Relaxed surfaces of SbGaLi4Zn2S6Se2 (C2)

Miller indices refer to the conventional cell with roughly a = 8.1 Å, b = 10.7 Å, c = 8.0 Å, beta = 90.0°. A slab's termination, or an adsorbate's site, needn't be the most stable one. Unless it was free, the lattice is the bulk crystal's, which may come from another functional.

A (111) slab (6 Ga, 24 Li, 36 S, 6 Sb, 12 Se and 12 Zn atoms), relaxed in r2SCAN with the first 44 atoms held:
96
Lattice="10.4255 0 0 -2.4416 13.1377 0 0 0 29.3836" pbc="T T F"
S 7.463 1.872 11.439
S 6.242 8.44 11.439
Se 1.546 5.137 11.567
Se 0.326 11.706 11.567
Li 1.621 2.586 12.006
Li 0.401 9.155 12.006
Li 6.041 6.127 12.175
Li 4.82 12.696 12.175
S 8.398 5.295 12.795
S 7.177 11.864 12.795
S 3.772 2.099 12.915
S 2.551 8.668 12.915
Zn 8.035 2.964 13.351
Zn 6.814 9.533 13.351
Zn 2.6 6.458 13.452
Zn 1.379 13.027 13.452
Se -0.007 2.423 14.013
Se -1.228 8.991 14.013
S 4.599 5.552 14.052
S 3.378 12.121 14.052
Sb 10.417 0.011 14.628
Sb 9.197 6.58 14.628
Ga 4.557 3.348 14.663
Ga 3.336 9.917 14.663
S 6.692 2.705 15.167
S 0.981 5.887 15.163
S 5.471 9.273 15.167
S -0.239 12.456 15.163
Li 6.607 0.414 15.759
Li 5.386 6.982 15.759
Li 0.96 3.592 16.112
Li -0.261 10.161 16.112
S 3.21 2.972 16.473
S 1.989 9.541 16.473
Se 7.72 6.238 16.602
Se 6.499 12.807 16.602
Li 7.794 3.687 17.041
Li 6.574 10.256 17.041
Li 3.009 0.659 17.209
Li 1.788 7.227 17.209
S 4.146 6.395 17.829
S 2.925 12.964 17.829
S -0.48 3.2 17.95
S -1.701 9.768 17.95
Li -0.013 4.661 7.503
S 7.999 1.058 7.812
S 2.31 4.159 7.79
S 6.777 7.629 7.806
S 1.123 10.775 7.772
Se 3.072 7.867 8.716
Zn 5.785 12.211 8.743
Se 4.373 1.28 8.752
Zn 6.894 5.697 8.793
Zn 2.149 2.106 8.906
Zn 0.842 8.824 8.893
S 7.647 11.028 8.94
S 8.762 4.454 9.065
Ga 7.482 8.864 9.534
Ga 8.714 2.201 9.56
Sb 3.032 5.549 9.597
Sb 1.84 12.061 9.585
S 0.459 1.563 10.19
S 5.212 4.768 10.15
S -0.78 8.124 10.176
S 4.053 11.377 10.162
Li -1.975 12.362 10.682
Li -0.769 5.848 10.767
Li 5.202 2.422 11.009
Li 3.996 9.051 11.006
Zn 3.894 4.096 18.338
Zn 10.009 0.973 18.432
Zn 2.647 10.644 18.361
Zn 8.719 7.567 18.544
S 1.605 0.129 18.988
S 0.338 6.658 19.074
Se 6.23 3.457 19.166
Se 4.972 10.001 19.154
Ga 0.36 4.428 19.634
Sb 6.128 1.015 19.748
Ga -0.91 11.041 19.674
Sb 4.89 7.569 19.774
S 2.513 3.802 20.125
S 1.257 10.399 20.131
S 8.397 0.332 20.202
S 7.143 7.04 20.282
Li 2.716 1.526 20.486
Li 1.348 8.143 20.592
Li 7.696 4.781 20.91
Li 6.508 11.124 20.935
Li 9.549 1.949 21.53
S -0.561 4.226 21.701
S -1.758 11.207 21.735
Se 4.794 0.757 21.797
Se 3.499 7.325 21.798
Li 1.888 5.208 21.852
Li 0.607 11.77 21.895

A (100) slab (3 Ga, 12 Li, 18 S, 3 Sb, 6 Se and 6 Zn atoms), relaxed in r2SCAN:
48
Lattice="8.0414 0 0 0 10.6827 0 0 0 26.5343" pbc="T T F"
S 3.923 6.586 7.085
Se 7.856 6.804 7.229
Li 2.162 7.892 7.538
Zn 5.597 7.7 7.781
S 1.812 3.914 9.103
Li 3.872 5.403 9.107
S 5.926 9.566 9.115
S 6.042 3.968 9.237
Sb 8.005 5.296 9.195
S 2.122 9.507 9.337
Li 0.016 10.641 9.343
Ga 4.046 10.497 9.77
S 4.042 1.493 11.179
Zn 2.092 8.028 11.182
Li 5.911 8.138 11.175
Se 8.006 1.565 11.266
Zn 5.884 2.942 11.313
Li 2.133 2.973 11.29
S 3.976 6.772 11.335
Se 8.026 6.784 11.26
S 5.866 4.184 13.212
S 1.951 9.395 13.209
Sb 0 0.084 13.267
Li 4.021 0.25 13.267
S 2.176 4.184 13.322
Li 0 5.188 13.267
Ga 4.021 5.536 13.267
S 6.091 9.395 13.326
Zn 2.157 2.942 15.222
Li 5.908 2.973 15.244
S 4.066 6.772 15.199
Se 0.035 1.565 15.268
Se 0.015 6.784 15.275
S 3.999 1.493 15.356
Zn 5.949 8.028 15.352
Li 2.131 8.138 15.359
Ga 3.996 10.497 16.764
S 5.919 9.507 17.198
Li 8.025 10.641 17.191
S 1.999 3.968 17.297
Sb 0.037 5.296 17.339
S 6.229 3.914 17.431
Li 4.17 5.403 17.427
S 2.116 9.566 17.42
Zn 2.444 7.7 18.754
Li 5.88 7.892 18.996
Se 0.186 6.804 19.306
S 4.118 6.586 19.449

A (121) slab (6 Ga, 24 Li, 36 S, 6 Sb, 12 Se and 12 Zn atoms), relaxed in r2SCAN with the first 43 atoms held:
96
Lattice="11.3082 0 0 -0.0198 15.6351 0 0 0 25.9073" pbc="T T F"
S 9.912 1.911 11.04
Li 5.644 7.958 10.967
S 4.29 1.772 11.092
Li 5.69 3.681 11.067
S 9.791 5.805 11.1
Zn 0.204 11.628 11.139
Sb -0.02 15.624 11.129
Se 4.223 5.81 11.234
Li -0.01 7.714 11.228
S 9.863 9.852 11.156
Zn 5.42 11.712 11.217
Se 9.887 13.568 11.178
S 4.32 13.702 11.174
Ga 5.634 15.574 11.183
Li 11.262 3.974 11.341
S 4.176 9.809 11.298
Li 2.822 2.225 12.917
S 6.969 0.072 13.05
S 1.448 11.674 13.042
S 7.07 11.812 12.99
Li 2.848 13.583 13.017
S 7.041 4.118 13.106
Zn 8.69 5.894 13.089
Se 7.065 7.835 13.128
S 1.498 7.969 13.124
Ga 2.812 9.841 13.133
Sb 8.466 9.891 13.079
Se 1.401 0.076 13.184
Li 8.476 1.981 13.178
S 1.354 4.076 13.248
Zn 2.598 5.978 13.167
Li 8.42 13.875 13.291
S 4.248 6.079 14.94
Li 11.288 12.126 14.867
Zn 5.868 0.161 15.039
Sb 5.644 4.157 15.029
S 9.934 5.94 14.992
Li 0.026 7.849 14.968
S 4.127 9.973 15
Se 4.243 2.101 15.078
S 9.984 2.235 15.074
Ga 11.298 4.107 15.083
S 4.199 14.02 15.056
S 3.983 1.644 7.096
Se 9.695 2.021 7.104
Se 4.176 9.435 7.068
Sb 5.707 11.505 7.093
S 4.202 13.299 7.116
S 9.895 13.276 7.074
S 9.99 9.501 7.19
Li 11.098 15.318 7.344
S 4.056 5.659 7.359
S 9.78 5.667 7.419
Li 5.363 15.404 7.467
Li 5.295 3.553 7.57
Se 11.035 3.805 7.79
Zn 5.306 7.488 7.836
Ga 10.875 11.48 7.758
Zn 11.015 7.637 7.897
Li 8.409 13.638 8.955
Zn 3.335 1.366 9.124
S 7.155 7.544 9.095
Li 8.467 9.509 9.066
Zn 8.339 1.799 9.192
S 7.128 3.768 9.212
S 1.497 7.62 9.236
S 1.307 11.5 9.152
Li 2.859 13.419 9.199
S 1.377 15.607 9.2
Sb 2.623 5.408 9.284
Ga 8.355 5.632 9.343
Li 2.847 9.667 9.301
Se 6.993 11.515 9.306
S 6.987 15.569 9.304
Li 5.505 11.924 15.024
Se 9.868 10.016 15.144
S 9.926 14.027 15.096
Zn 11.227 0.358 15.2
Li 5.585 8.094 15.421
Zn 2.395 10.03 16.444
Ga 8.237 13.936 16.43
Li 8.335 6.352 16.735
Zn 7.933 10.026 16.677
Li 8.356 2.236 16.757
Li 2.422 6.198 16.789
Li 2.462 2.357 16.911
S 7.109 0.104 17.03
S 1.376 0.251 16.999
S 1.178 4.235 16.965
S 1.273 8.243 16.962
Se 1.31 12.07 17.121
S 7.114 12.151 17.066
Se 6.84 4.235 17.163
Sb 2.883 14.045 17.168
S 6.996 8.206 17.298
Li 5.645 13.94 17.666

A (001) slab (2 Ga, 8 Li, 12 S, 2 Sb, 4 Se and 4 Zn atoms), relaxed in r2SCAN with the first 16 atoms held:
32
Lattice="6.6813 0 0 -1.8589 6.4175 0 0 0 28.5783" pbc="T T F"
Se 2.383 0.747 11.226
Li 2.246 3.333 11.191
Se 4.768 3.921 11.155
Sb -1.846 6.408 11.191
S 5.576 0.796 13.128
S 1.482 4.019 13.344
Li -0.755 3.244 13.371
Zn 1.492 6.293 13.397
S 2.381 0.902 15.181
Ga 2.506 3.186 15.211
S 4.665 3.94 15.242
Li -1.715 6.358 15.211
Zn -0.761 3.295 17.026
S 1.421 3.937 17.079
Li 1.543 6.301 17.052
S 5.655 0.901 17.295
S 2.335 0.818 6.973
S 4.628 3.827 7.164
Li -1.66 6.246 7.324
Ga 2.713 2.816 7.647
Li 1.486 6.278 8.864
Zn -0.803 3.215 8.951
S 1.363 3.926 9.046
S 5.606 0.842 9.257
Sb 0.064 0.041 19.219
Se 4.769 3.976 19.183
Se 2.424 0.861 19.268
Li 2.18 3.419 19.343
Zn 1.774 5.949 20.925
S 5.616 0.773 21.153
Li -0.625 3.247 21.295
S 1.533 3.931 21.561

A (121) slab (6 Ga, 24 Li, 36 S, 6 Sb, 12 Se and 12 Zn atoms), relaxed in r2SCAN with the first 32 atoms held:
96
Lattice="11.3082 0 0 -0.0198 15.6351 0 0 0 24.4046" pbc="T T F"
Li 5.644 7.958 11.04
S 9.912 1.911 11.113
Li 5.69 3.681 11.141
S 4.29 1.772 11.165
S 9.791 5.805 11.173
S 9.863 9.852 11.229
Zn 0.204 11.628 11.212
S 4.32 13.702 11.247
Sb -0.02 15.624 11.202
Se 4.223 5.81 11.307
Li -0.01 7.714 11.301
Zn 5.42 11.712 11.291
Se 9.887 13.568 11.252
Ga 5.634 15.574 11.256
Li 11.262 3.974 11.414
S 4.176 9.809 11.371
Li 2.822 2.225 12.99
S 6.969 0.072 13.123
S 1.448 11.674 13.115
S 7.07 11.812 13.063
Li 2.848 13.583 13.091
S 7.041 4.118 13.179
Zn 8.69 5.894 13.162
Zn 2.598 5.978 13.241
Se 7.065 7.835 13.202
S 1.498 7.969 13.197
Ga 2.812 9.841 13.206
Sb 8.466 9.891 13.152
Se 1.401 0.076 13.257
Li 8.476 1.981 13.251
S 1.354 4.076 13.321
Li 8.42 13.875 13.364
Se 4.218 9.438 7.077
S 9.834 13.178 7.105
Sb 5.74 11.512 7.154
S 4.162 13.238 7.181
S 4.141 5.711 7.348
S 9.969 9.517 7.269
S 4.292 1.617 7.353
Se 9.995 1.58 7.405
Li 10.946 3.816 7.353
S 9.714 5.764 7.392
Li 11.141 15.053 7.419
Li 5.4 15.232 7.61
Li 5.482 3.612 7.658
Ga 10.866 11.448 7.837
Zn 5.442 7.576 7.859
Zn 10.879 7.579 7.887
Li 8.441 13.663 9.01
Li 8.458 9.489 9.146
Zn 3.111 1.679 9.221
Zn 8.401 1.775 9.178
Se 1.392 3.616 9.237
S 1.455 7.679 9.218
S 1.309 11.497 9.223
S 7.2 3.757 9.309
Ga 8.475 5.624 9.293
Sb 2.777 5.681 9.277
S 7.147 7.526 9.256
Li 2.899 9.715 9.334
Li 2.857 13.424 9.311
S 1.408 15.555 9.286
Se 6.991 11.528 9.376
S 6.984 15.569 9.392
S 4.245 6.074 15.017
S 4.158 10.034 15.038
Zn 5.743 0.128 15.069
Se 4.221 2.117 15.143
S 9.978 2.22 15.129
Sb 5.672 4.159 15.148
S 9.942 5.94 15.052
Li 0.13 12.164 15.083
S 4.155 14.014 15.057
Ga 0.005 4.102 15.194
Li 0.07 7.841 15.172
Se 9.89 10.035 15.199
Li 5.53 12.005 15.194
Zn 11.16 0.282 15.281
S 9.858 13.965 15.27
Li 5.571 8.12 15.44
Zn 2.491 10.122 16.566
Ga 8.069 13.976 16.555
Zn 7.928 10.19 16.73
Li 8.316 2.145 16.793
Li 8.406 6.249 16.839
Li 2.529 6.13 16.894
S 1.41 0.223 17.011
S 6.996 0.174 17.026
Li 2.453 2.325 17.009
S 1.504 8.231 17.006
S 1.189 4.236 17.072
S 7.165 8.216 17.174
S 7.004 12.16 17.185
Se 6.858 4.226 17.279
Se 1.458 12.121 17.312
Sb 3.06 14.124 17.25

A (111) slab (8 Ga, 32 Li, 48 S, 8 Sb, 16 Se and 16 Zn atoms), relaxed in r2SCAN with the first 44 atoms held:
128
Lattice="10.4255 0 0 -2.4416 13.1377 0 0 0 34.4182" pbc="T T F"
Se -0.007 2.423 14.013
Se -1.228 8.991 14.013
S 4.599 5.552 14.052
S 3.378 12.121 14.052
Sb 10.417 0.011 14.628
Sb 9.197 6.58 14.628
Ga 4.557 3.348 14.663
Ga 3.336 9.917 14.663
S 6.692 2.705 15.167
S 0.981 5.887 15.163
S 5.471 9.273 15.167
S -0.239 12.456 15.163
Li 6.607 0.414 15.759
Li 5.386 6.982 15.759
Li 0.96 3.592 16.112
Li -0.261 10.161 16.112
S 3.21 2.972 16.473
S 1.989 9.541 16.473
Se 7.72 6.238 16.602
Se 6.499 12.807 16.602
Li 7.794 3.687 17.041
Li 6.574 10.256 17.041
Li 3.009 0.659 17.209
Li 1.788 7.227 17.209
S 4.146 6.395 17.829
S 2.925 12.964 17.829
S -0.48 3.2 17.95
S -1.701 9.768 17.95
Zn 3.783 4.064 18.385
Zn 2.562 10.633 18.385
Zn 9.994 0.99 18.486
Zn 8.773 7.559 18.486
Se 6.166 3.523 19.047
Se 4.945 10.092 19.047
S 1.567 0.084 19.087
S 0.346 6.653 19.087
Sb 6.165 1.112 19.663
Ga 0.304 4.449 19.697
Sb 4.944 7.68 19.663
Ga -0.917 11.018 19.697
S 8.375 0.419 20.197
S 2.44 3.805 20.202
S 7.154 6.988 20.197
S 1.219 10.374 20.202
Li -0.005 4.599 7.53
S 8.059 1.065 7.832
S 2.332 4.138 7.798
S 6.832 7.62 7.805
S 1.181 10.762 7.756
Se 4.399 1.295 8.717
Se 3.095 7.865 8.685
Zn 5.861 12.211 8.74
Zn 6.929 5.695 8.807
Zn 2.168 2.096 8.946
Zn 0.87 8.83 8.909
S 7.713 11.019 8.943
S 8.786 4.443 9.114
Ga 7.526 8.855 9.535
Sb 1.92 12.073 9.54
Ga 8.734 2.19 9.61
Sb 3.067 5.553 9.58
S 4.119 11.376 10.142
S 0.487 1.566 10.247
S 5.241 4.775 10.154
S -0.744 8.132 10.205
Li -1.914 12.355 10.688
Li -0.736 5.852 10.792
Li 5.217 2.426 10.986
Li 4.019 9.047 10.963
S 6.253 8.425 11.424
S 7.453 1.842 11.471
Se 0.42 11.73 11.519
Se 1.597 5.157 11.554
Li 1.623 2.598 12.089
Li 0.395 9.177 12.06
Li 6.035 6.144 12.203
Li 4.835 12.667 12.197
S 8.391 5.289 12.805
S 7.203 11.86 12.785
S 3.796 2.101 12.895
S 2.581 8.677 12.882
Zn 6.796 9.533 13.328
Zn 8.033 2.96 13.353
Zn 1.383 13.027 13.44
Zn 2.608 6.482 13.463
Li 2.359 1.519 20.781
Li 1.136 8.085 20.805
Li 7.172 4.69 21.112
Li 5.862 11.27 21.259
S 9.43 4.106 21.513
S 8.173 10.654 21.545
Se 4.654 0.711 21.595
Se 3.482 7.408 21.672
Li 9.337 1.793 22.027
Li 3.446 4.848 22.079
Li 2.217 11.288 22.177
Li 7.909 8.318 22.272
S 1.154 0.912 22.864
S 5.62 4.294 22.85
S -0.124 7.526 22.886
S 4.371 10.925 23.171
Zn 5.719 2.083 23.367
Zn -0.332 5.227 23.38
Zn -1.635 11.757 23.449
Zn 4.461 8.69 23.684
S 7.831 1.326 23.758
Se 1.989 4.589 24.208
S 6.464 7.691 24.192
Se 0.669 11.08 24.31
Ga 6.484 5.391 24.617
Ga 5.283 12.38 24.696
Sb 1.924 2.141 24.756
Sb 0.607 8.631 24.874
S 8.668 4.87 25.1
S 4.171 1.405 25.154
S 7.358 11.534 25.218
Li 8.923 2.593 25.393
S 2.859 8.062 25.372
Li 7.518 9.238 25.618
Li 2.339 12.265 25.929
Li 3.502 5.74 26.003
Li 5.786 2.499 26.603
S 5.64 4.969 26.675
S 4.433 12.982 26.734
Se 0.567 1.922 26.796
Li 7.933 6.203 26.843
Se -0.816 8.349 26.867
Li 6.889 13.018 26.947
